Relaxed structures: Fm-3m Al(111) on I4/mcm Mo5Ge3(110)

5 cells of Al(111) on 1 of Mo5Ge3(110), with [1-21] along [001]; the film is strained by +1.7% and −1.1% in the plane and +0.0% along its normal. The learned potential PET-MAD placed the film on the substrate, for up to three pairs of terminations. DFT then relaxed up to 6 Å on each side of the interface, with the rest of the substrate held and the rest of the film rigid, and the same atoms of each slab alone.

The interface (Al30Ge12Mo20), relaxed in r2SCAN+rVV10:
62
Lattice="4.953 0 0 2.4765 6.952 0 0 0 40.32" pbc="T T F"
Ge 3.71 0.004 7.072
Ge 3.71 6.951 7.067
Ge 4.959 3.475 8.033
Mo 2.476 2.094 8.188
Mo 2.477 4.859 8.188
Mo 4.951 1.11 9.17
Mo 4.955 5.843 9.176
Ge 2.473 1.118 10.534
Mo 3.725 3.475 10.508
Mo 6.177 3.477 10.51
Ge 2.478 5.837 10.534
Mo 4.951 1.07 11.887
Mo 4.953 5.882 11.885
Ge 4.953 3.476 12.847
Mo 2.477 2.135 12.928
Mo 2.477 4.817 12.928
Ge 1.238 0 13.988
Ge 3.715 0 13.988
Mo 4.963 4.829 15.049
Mo 4.93 2.121 15.053
Ge 2.476 3.476 15.109
Mo 2.484 1.058 16.128
Mo 2.467 5.893 16.128
Ge 4.968 1.144 17.447
Mo 3.69 3.483 17.432
Mo 6.182 3.474 17.423
Ge 4.95 5.81 17.442
Mo 2.497 1.011 18.812
Mo 2.469 5.943 18.818
Mo 4.84 2.088 19.813
Ge 2.385 3.476 19.773
Mo 4.894 4.876 19.811
Al 1.273 0.339 21.156
Al 6.227 6.638 21.185
Al 3.238 2.123 21.926
Al 3.245 4.855 21.905
Al 5.687 3.478 21.965
Al 2.305 0.632 23.938
Al 2.304 6.313 23.951
Al 2.356 3.479 24.142
Al 4.834 2.077 24.185
Al 4.829 4.875 24.183
Al 3.993 0.691 26.437
Al 1.516 2.082 26.437
Al 3.993 3.472 26.437
Al 6.469 4.863 26.437
Al 3.993 6.253 26.437
Al 0.691 0.691 28.733
Al 3.167 2.082 28.733
Al 5.644 3.472 28.733
Al 3.167 4.863 28.733
Al 5.644 6.253 28.733
Al 2.328 0.687 31.025
Al 4.805 2.077 31.025
Al 2.328 3.468 31.025
Al 4.805 4.858 31.025
Al 2.328 6.249 31.025
Al 3.969 0.681 33.34
Al 1.493 2.071 33.34
Al 3.969 3.462 33.34
Al 6.446 4.852 33.34
Al 3.969 6.242 33.34

The strained slab of Fm-3m Al(111) alone (Al30), relaxed in r2SCAN+rVV10:
30
Lattice="4.953 0 0 2.4765 6.952 0 0 0 25.6" pbc="T T F"
Al 0.652 0.689 7.009
Al 3.128 2.08 7.009
Al 5.605 3.47 7.009
Al 3.128 4.861 7.009
Al 5.605 6.251 7.009
Al 2.294 0.68 9.308
Al 4.771 2.071 9.308
Al 2.294 3.461 9.308
Al 4.771 4.851 9.308
Al 2.294 6.242 9.308
Al 3.952 0.697 11.652
Al 1.476 2.087 11.652
Al 3.952 3.478 11.652
Al 6.429 4.868 11.652
Al 3.952 6.258 11.652
Al 0.65 0.697 13.948
Al 3.127 2.087 13.948
Al 5.603 3.478 13.948
Al 3.127 4.868 13.948
Al 5.603 6.258 13.948
Al 2.288 0.692 16.24
Al 4.764 2.083 16.24
Al 2.288 3.473 16.24
Al 4.764 4.863 16.24
Al 2.288 6.254 16.24
Al 3.929 0.686 18.555
Al 1.452 2.076 18.555
Al 3.929 3.467 18.555
Al 6.405 4.857 18.555
Al 3.929 6.248 18.555

The interface (Al30Ge12Mo20), relaxed in r2SCAN+rVV10:
62
Lattice="4.953 0 0 2.4765 6.952 0 0 0 40.32" pbc="T T F"
Ge 3.707 0 6.875
Ge 4.962 3.472 7.641
Mo 2.499 2.094 7.886
Mo 2.456 4.859 7.889
Mo 5.069 1.089 8.802
Mo 4.838 5.86 8.81
Mo 3.731 3.465 10.132
Mo 6.174 3.487 10.136
Ge 2.513 1.117 10.198
Ge 2.438 5.838 10.198
Mo 4.955 1.069 11.519
Mo 4.948 5.884 11.519
Ge 4.953 3.476 12.489
Mo 2.477 2.135 12.571
Mo 2.477 4.817 12.571
Ge 1.238 0 13.63
Ge 3.715 0 13.63
Mo 4.953 2.135 14.689
Mo 4.953 4.817 14.689
Ge 2.477 3.476 14.77
Mo 2.496 1.051 15.743
Mo 2.451 5.894 15.738
Ge 4.982 1.149 17.098
Mo 1.242 3.484 17.108
Mo 3.705 3.474 17.11
Ge 4.909 5.795 17.12
Mo 2.55 1.099 18.369
Mo 2.387 5.855 18.371
Mo 4.954 2.176 19.516
Ge 2.485 3.478 19.559
Mo 4.992 4.796 19.592
Ge 1.189 0.007 20.27
Al 3.675 0.15 20.796
Al 3.944 2.988 21.864
Al 6.472 4.508 21.945
Al 1.464 1.735 22.093
Al 4.071 5.68 22.279
Al 0.631 0.334 24.346
Al 3.125 1.683 24.286
Al 5.52 3.111 24.273
Al 3.061 4.445 24.373
Al 5.628 5.904 24.374
Al 2.265 0.295 26.671
Al 4.741 1.685 26.671
Al 2.265 3.076 26.671
Al 4.741 4.466 26.671
Al 2.265 5.857 26.671
Al 3.916 0.295 28.967
Al 1.439 1.685 28.967
Al 3.916 3.076 28.967
Al 6.392 4.466 28.967
Al 3.916 5.857 28.967
Al 0.6 0.291 31.259
Al 3.077 1.681 31.259
Al 5.553 3.071 31.259
Al 3.077 4.462 31.259
Al 5.553 5.852 31.259
Al 2.241 0.284 33.574
Al 4.718 1.675 33.574
Al 2.241 3.065 33.574
Al 4.718 4.456 33.574
Al 2.241 5.846 33.574
